Relaxed structures from a DFT study of interstitial H near the interface of amorphous Al2O3 on amorphous InGaZn4O7

They can include metastable forms and reference structures, such as a clean host or a free molecule. Learned potentials proposed many of the starting structures, and made any amorphous part.

A periodic cell (Al104Ga22HIn22O310Zn88, charge -1), relaxed in HSE06:
547
Lattice="11 11 0 -11 11 0 0 0 25.5228" pbc="T T T"
Zn 3.56 4.39 0.04
Al 3.62 12.344 0.027
Al -7.379 12.351 0.007
Zn 3.565 15.391 0.04
Zn 0.56 1.346 0.189
O -2.435 7.757 0.162
Zn 0.558 12.336 0.193
O -5.486 14.892 0.159
O 5.517 14.888 0.168
O -2.439 18.757 0.16
Al -0.31 4.59 0.333
Al -0.312 15.585 0.328
Zn 2.239 6.972 0.357
Zn -5.917 8.635 0.352
Zn 5.086 8.63 0.356
Zn 2.234 17.981 0.365
Zn -0.484 18.91 0.432
Zn -0.482 7.909 0.457
Ga -4.353 11.495 0.482
Ga 6.645 11.495 0.495
O -3.996 9.728 0.553
O 7.006 9.728 0.555
In -3.429 5.819 0.666
In -3.429 16.825 0.662
O -7.804 8.845 0.761
O 3.197 8.833 0.761
O 2.989 5.614 1.425
O -5.005 7.203 1.396
O 6.003 7.204 1.41
Zn -2.378 13.29 1.413
Zn 8.621 13.288 1.419
O 2.988 16.612 1.42
O -7.052 12.879 1.664
O 3.954 12.858 1.686
O -0.563 1.56 1.822
O -0.566 12.551 1.827
O -3.226 3.962 2.068
O -0.133 4.483 2.115
O 0.853 7.608 2.118
In -3.26 8.442 2.093
In 7.745 8.454 2.095
O -4.137 12.364 2.085
O 6.865 12.356 2.099
O -3.228 14.975 2.058
O -0.136 15.479 2.112
O 0.861 18.606 2.093
In -5.285 14.201 2.249
In 5.721 14.195 2.262
Zn 4.452 6.534 2.378
Zn 4.458 17.524 2.369
O -2.396 6.564 2.531
O -2.363 17.585 2.541
Zn 1.352 5.713 2.577
Zn -8.637 8.915 2.608
Zn 2.364 8.91 2.607
Zn 1.355 16.709 2.57
Zn -0.253 10.883 2.803
Zn 10.741 10.898 2.796
O -1.47 9.359 2.917
O -1.465 20.374 2.913
O -9.317 10.699 2.979
O 1.69 10.693 2.968
Ga -7.958 11.974 3.015
Ga 3.05 11.959 3.045
Zn 0.338 13.792 3.149
Zn 0.329 2.8 3.155
O 4.876 4.886 3.299
O 4.877 15.882 3.304
In -2.071 4.829 3.646
Zn -0.505 7.727 3.598
O -7.22 7.909 3.607
O 3.781 7.919 3.624
O -4.068 9.569 3.606
O 6.948 9.587 3.611
In -2.058 15.827 3.63
Zn -0.51 18.722 3.552
O 2.179 2.462 3.779
O -6.609 11.022 3.795
O 4.4 11.017 3.842
Zn -4.708 11.634 3.818
O 2.181 13.452 3.795
Zn 6.298 11.65 3.852
O -5.477 13.547 4.338
O 1.964 5.47 4.445
Zn -5.733 8.935 4.43
Zn 5.282 8.949 4.431
O 5.543 13.548 4.357
O 1.959 16.463 4.436
In 3.442 3.869 4.621
Ga -2.382 10.004 4.553
Ga 8.63 10.026 4.555
In 3.444 14.864 4.627
O -0.793 3.388 4.693
O -0.791 14.389 4.682
Zn -5.252 5.727 4.841
O -0.745 11.149 4.766
O 10.264 11.169 4.771
Zn -5.249 16.725 4.831
O 0.889 8.369 4.927
O 0.913 19.381 4.87
O -1.039 6.276 5.004
O -1.03 17.288 5.004
Zn 2.584 7.336 5.09
Zn 2.599 18.318 5.076
O -3.43 5.027 5.293
Zn -10.052 10.311 5.309
O -3.353 11.415 5.311
O 7.665 11.425 5.344
O -3.421 16.03 5.272
Zn 0.914 10.293 5.368
O 6.338 7.376 5.549
O -4.669 7.38 5.568
In 0.387 4.843 5.735
O -2.071 8.597 5.686
Zn -6.761 11.505 5.669
Zn 4.258 11.46 5.73
In 0.392 15.833 5.732
O -2.057 19.613 5.683
Ga -2.897 6.87 5.926
Zn -1.58 12.563 5.878
Zn 9.419 12.563 5.921
Ga -2.882 17.883 5.875
O 4.64 4.641 6.083
O 4.639 15.637 6.083
O 5.104 9.744 6.194
O -5.992 9.754 6.167
O 2.411 11.218 6.209
O -8.597 11.256 6.193
In -4.565 14.224 6.158
In 6.443 14.222 6.184
In -0.283 18.933 6.609
O 1.807 3.603 6.681
In -0.332 7.93 6.681
O 1.82 14.613 6.681
O 3.245 18.724 6.841
O 3.24 7.746 6.859
Zn -4.408 10.802 6.854
Zn 6.641 10.807 6.915
Zn 1.516 1.687 7.027
O -5.649 12.465 6.979
O 5.371 12.457 7.02
Zn 1.561 12.688 7.016
O -2.826 13.437 7.092
O 8.182 13.45 7.141
Zn 5.317 8.136 7.229
Zn -5.627 8.167 7.251
O 0.565 6.161 7.429
O 0.69 9.532 7.445
Zn -8.187 9.592 7.398
O 0.569 17.171 7.414
O 0.726 20.518 7.42
Zn 2.745 9.591 7.474
O -0.272 12.504 7.516
O -0.296 1.482 7.594
O -2.242 6.977 7.733
O -2.25 17.988 7.693
Zn 4.689 5.082 7.988
Zn 4.69 16.122 7.97
Zn 2.339 6.771 8.239
O -4.73 15.025 8.183
O 6.263 15.052 8.186
Zn 2.349 17.793 8.24
O -4.31 9.57 8.332
Zn -1.295 2.867 8.547
Ga 1.96 3.843 8.539
O 5.601 6.748 8.523
O -5.408 6.754 8.542
O 6.771 9.645 8.454
Zn -6.785 12.192 8.541
Zn -1.262 13.873 8.464
Ga 1.979 14.847 8.543
Zn -0.007 10.897 8.643
Zn 4.24 12.19 8.582
Zn -3.995 13.316 8.745
Zn -3.686 16.676 8.745
Zn 0.074 21.851 8.658
Zn -3.678 5.654 8.825
Zn 6.994 13.38 8.808
O -7.194 10.305 8.918
O 3.825 10.311 8.93
O -8.44 13.138 8.917
O 2.559 13.126 8.89
Zn -0.772 5.745 8.962
Zn -0.686 16.756 8.97
O 3.128 5.109 9.137
O 3.128 16.13 9.123
In 8.332 8.524 9.189
O -2.181 15.534 9.171
O -2.212 4.466 9.338
In -2.776 8.636 9.346
O 0.388 4.027 9.423
O 0.414 15.028 9.446
O 9.528 10.136 9.689
O -1.529 10.248 9.67
O 2.339 7.766 9.83
O -5.31 12.325 9.843
O 5.687 12.406 9.937
O 2.307 18.747 9.85
Zn -5.365 10.183 10.008
O -2.329 13.094 9.994
Zn 5.689 10.234 10.089
O 8.561 13.045 10.078
O -0.527 7.114 10.295
O -9.81 10.992 10.274
O 1.142 10.983 10.259
O -0.562 18.137 10.306
O -3.461 6.998 10.417
Zn -5.475 7.233 10.414
Zn 5.542 7.262 10.399
O -3.449 18.07 10.423
In -8.171 9.605 10.698
In 2.825 9.622 10.695
Ga 8.568 11.369 10.807
Ga -2.679 11.463 10.907
Ga -2.559 14.763 10.874
In -8.772 12.692 11.016
In 2.134 12.688 10.978
Ga -2.579 3.68 11.106
Ga 1.118 7.255 11.072
O -3.699 9.904 11.089
Ga 1.083 18.26 11.099
O -6.273 8.806 11.223
O 4.75 8.829 11.227
Zn 3.528 5.002 11.262
Zn -0.315 9.95 11.321
O 7.189 10.363 11.345
Zn 3.46 16.099 11.254
Zn 0.418 4.398 11.385
Ga -5.38 13.294 11.441
Ga 5.391 13.467 11.399
O -4.322 14.858 11.352
O 6.604 14.877 11.372
Zn 0.411 15.386 11.438
Zn -0.209 20.97 11.397
O -7.124 14.093 11.544
O 3.685 14.172 11.477
Zn -2 6.916 11.726
O 3.485 11.315 11.809
H -3.83 12.328 11.754
O -1.426 15.894 11.776
Zn -2.008 17.933 11.8
O -1.392 4.912 11.853
O 4.951 6.127 11.94
O -7.48 11.28 11.854
O 1.745 5.755 12.046
O -6.054 6.119 11.961
O 1.17 8.838 12.008
O 1.209 19.827 12.048
O 0.752 2.648 12.147
O 0.658 13.599 12.138
O 1.704 16.759 12.059
O -1.377 11.328 12.213
O 9.788 11.42 12.16
O -1.577 8.6 12.651
O -1.593 19.664 12.656
Zn -4.526 5.286 12.793
Zn -4.549 16.248 12.76
O -2.529 2.637 12.903
Zn -6.276 7.839 12.979
Zn 4.745 7.845 12.971
Zn -3.252 9.526 12.983
Zn 7.753 9.594 13.027
Ga -0.807 1.958 13.096
O 5.611 12.639 13.146
Ga -0.838 12.83 13.062
O -2.398 13.824 13.228
O -5.436 12.627 13.328
Al 4.087 11.551 13.42
Al -6.947 11.526 13.491
O -2.997 6.224 13.631
O -3 17.177 13.603
Zn 0.048 8.599 13.674
Zn -1.686 15.775 13.744
Zn 0.028 19.627 13.711
Zn -1.318 5.304 13.805
O 3.013 7.557 13.876
O 3.039 18.526 13.908
Al 2.033 6.079 14.035
Zn -6.71 14.214 14.039
O -4.653 8.318 14.093
O 6.361 8.328 14.088
Ga 7.119 13.415 14.123
Zn 4.302 14.244 14.098
Al 1.997 17.081 14.071
Zn 1.519 2.737 14.161
O 2.749 4.44 14.231
O 0.256 6.691 14.242
O 3.12 12.684 14.239
Ga -3.896 13.392 14.203
Zn 1.509 13.774 14.162
O 4.232 10.007 14.338
O -7.916 12.649 14.309
O 2.774 15.46 14.251
O 0.338 17.822 14.284
O -0.406 3.79 14.403
O -6.775 9.978 14.371
O -4.803 15.066 14.351
O 6.195 15.058 14.352
O 0.13 1.289 14.461
O 0.126 12.322 14.472
O -0.155 15.036 14.473
O -3.752 10.608 14.596
O 7.218 10.65 14.612
O 1.247 9.68 14.816
O 1.274 20.698 14.838
Al 2.856 8.948 14.939
Al -3.414 18.295 14.95
Al -3.431 7.314 14.978
Al -8.148 8.914 14.963
Al -5.199 9.755 15.239
Al 5.797 9.766 15.246
Al -10.621 11.034 15.577
Al 0.367 11.038 15.563
O 7.801 12.889 15.78
O -1.999 18.868 15.847
O -1.983 7.854 15.857
O -3.226 12.846 15.853
O 4.348 5.687 16.015
O 1.851 6.013 16.001
O -1.271 10.435 15.984
O 9.726 10.44 15.975
Al -2.881 11.143 16.01
Al 8.134 11.181 15.988
Al -5.096 15.79 16.041
O 4.373 16.685 16.044
Al 0.228 17.746 16.049
Al -0.225 3.802 16.124
Al 2.991 4.422 16.146
Al 0.223 6.713 16.061
Al 5.911 15.769 16.064
O 1.847 16.981 16.058
O -4.162 6.365 16.245
O -6.407 14.234 16.152
O 4.603 14.227 16.167
Al -0.117 14.922 16.189
Al 3.003 15.427 16.172
O -4.211 17.396 16.209
O 1.504 3.279 16.279
O 1.565 14.255 16.312
O -0.888 5.447 16.599
O -7.831 8.403 16.607
O 3.175 8.435 16.58
O -5.645 11.172 16.552
O 5.336 11.172 16.559
O -4.699 8.875 16.693
O 6.323 8.904 16.7
O -0.85 16.516 16.701
O -3.599 4.156 16.987
Al -1.257 8.968 16.972
O -3.575 15.188 16.954
Al -1.271 19.974 16.966
O 0.345 8.199 17.054
O 0.931 11.542 17.067
O -10.093 11.568 17.085
Al -6.135 12.787 17.119
Al 4.854 12.779 17.134
O 0.337 19.226 17.067
O -1.145 2.901 17.247
O -1.112 13.981 17.233
Al 3.497 6.483 17.4
Al 3.49 17.488 17.413
Al 1.636 2.019 17.539
Al -2.459 5.383 17.537
Al 7.974 13.543 17.527
Al -3.001 13.583 17.517
Al 1.643 12.994 17.555
Al -2.414 16.369 17.576
O -3.264 10.911 17.745
O 7.737 10.996 17.729
Al -4.594 7.449 17.798
Al 6.416 7.45 17.773
Al 1.93 8.662 17.824
Al 1.917 19.652 17.844
O 3.079 4.721 17.939
O -7.698 12.539 17.945
Al -4.934 10.222 17.969
Al 6.08 10.236 17.972
O 3.305 12.525 17.969
O 3.107 15.717 17.967
O 6.18 13.337 18.223
O -4.807 13.359 18.213
O 5.011 6.571 18.432
O -5.994 6.574 18.454
O -3.231 6.599 18.58
O 2.412 7.2 18.618
O -3.234 17.587 18.569
O 2.405 18.193 18.639
O -1.477 9.416 18.679
O -1.512 20.431 18.673
O -8.784 10.037 18.848
O 1.101 2.949 18.937
O 2.217 10.031 18.852
O 1.107 13.932 18.948
O -2.159 12.861 19.014
Al -0.799 3.082 19.098
O -1.837 4.579 19.095
O -5.011 8.817 19.087
O 6.002 8.816 19.08
O 8.804 12.893 19.077
Al -0.785 14.075 19.097
O -1.862 15.55 19.135
Al -2.056 11.108 19.221
Al 8.943 11.134 19.232
Al -7.673 11.342 19.25
O -5.912 11.131 19.312
O 5.095 11.121 19.329
Al 3.336 11.327 19.266
Al 2.511 4.188 19.492
Al 2.522 15.182 19.51
Al -5.264 14.102 19.722
Al 5.742 14.097 19.731
O -4.553 4.691 20.062
O 1.136 5.299 20.069
Al -5.815 5.929 20.082
Al 5.184 5.939 20.068
Al -0.98 8.494 20.076
O -7.057 14.105 20.112
O 3.951 14.098 20.127
O -4.563 15.695 20.063
O 1.134 16.288 20.078
Al -0.996 19.503 20.063
Al -2.822 5.625 20.151
O 0.743 8.404 20.172
Al -2.841 16.629 20.162
O 0.729 19.412 20.16
Al 2.035 6.959 20.33
O -0.316 11.241 20.275
O 10.677 11.253 20.268
Al 2.022 17.954 20.341
Al -9.82 10.147 20.427
Al 1.185 10.14 20.435
O -1.66 6.989 20.469
O -1.677 17.998 20.463
O 3.568 5.577 20.632
Al -5.954 8.633 20.57
Al 5.059 8.64 20.564
O -3.232 10.819 20.556
O 7.767 10.812 20.558
O 3.57 16.568 20.649
Al -4.89 11.339 20.837
O -8.549 11.419 20.792
O 2.457 11.405 20.804
O -0.474 3.035 20.938
Al 6.115 11.338 20.855
O -0.475 14.02 20.941
O -7.68 8.324 20.98
O 3.33 8.326 20.972
O -5.093 13.06 21.14
O -5.145 7.15 21.196
O 5.861 7.151 21.187
O 5.916 13.06 21.153
Al 0.565 4.367 21.418
Al 0.562 15.352 21.424
O -1.482 9.181 21.646
O -5.695 9.988 21.647
O -1.477 20.186 21.645
Al -0.255 1.434 21.662
O 5.311 9.982 21.658
Al -0.25 12.421 21.667
Al -6.734 13.625 21.846
Al 4.275 13.619 21.857
O 2.182 3.771 22.037
O -2.629 5.545 22.023
O 2.178 14.763 22.045
O -2.635 16.554 22.028
O 1.842 6.637 22.135
O 1.837 17.636 22.141
Al -1.972 7.292 22.189
Al -2.585 10.49 22.224
Al 8.416 10.49 22.225
Al -1.971 18.299 22.186
O -10.051 10.079 22.365
O 0.949 10.072 22.376
Al 3.281 5.331 22.502
O -1.76 12.129 22.525
O 9.24 12.132 22.526
Al 3.28 16.326 22.51
Al -8.652 11.322 22.583
Al 2.351 11.316 22.594
Al -8.015 8.058 22.746
Al 2.988 8.06 22.739
O -7.039 12.146 22.772
O 3.965 12.141 22.779
O -6.285 15.076 22.814
O 4.715 15.071 22.827
O 1.067 1.626 22.921
O 1.07 12.618 22.928
O -0.215 4.814 22.96
O -3.365 7.926 23.008
O 7.634 7.935 23.002
O -4.154 11.318 22.994
O 6.846 11.317 22.996
O -0.223 15.813 22.959
Al -5.023 7.208 23.082
Al 5.98 7.211 23.076
O -6.786 6.813 23.166
O 4.218 6.816 23.156
Al -2.047 4.587 23.343
O -0.561 7.487 23.265
Al -2.05 15.589 23.342
O -0.562 18.49 23.265
Al -0.382 9.299 23.376
Al -5.927 10.56 23.371
Al 5.073 10.558 23.379
O -3.446 14.38 23.396
O 7.557 14.378 23.404
Al -0.38 20.304 23.367
O -7.737 9.839 23.471
O 3.267 9.835 23.474
Al -3.098 12.659 23.541
Al 7.903 12.657 23.548
Al 0.823 6.358 23.649
Al 0.82 17.354 23.651
Al 1.641 3.274 23.76
Al 1.645 14.264 23.768
O -2.031 9.943 23.888
O 8.97 9.944 23.889
Al -4.959 15.218 23.997
Al 6.044 15.214 24.006
O 2.276 5.094 24.082
O -5.246 8.863 24.073
O 5.756 8.861 24.079
O 2.273 16.087 24.086
O -4.457 5.872 24.212
O 1.942 7.865 24.206
O -4.458 16.877 24.209
O 1.94 18.865 24.211
Al -3.296 8.885 24.544
Al 7.702 8.889 24.543
O -7.984 13.744 24.741
O 3.016 13.737 24.759
Al -8.881 9.571 24.986
Al 2.119 9.564 24.988
O 0.396 3.171 25.093
O -1.922 4.743 25.122
O 0.3 9.524 25.085
O -5.951 11.409 25.067
O 5.048 11.405 25.077
O 0.393 14.162 25.094
O -1.926 15.742 25.121
O 0.3 20.531 25.076
O -2.979 12.474 25.263
O 8.017 12.471 25.27
O 0.348 6.159 25.421
O 0.342 17.154 25.417
O -8.826 11.328 25.454
O 2.174 11.32 25.453
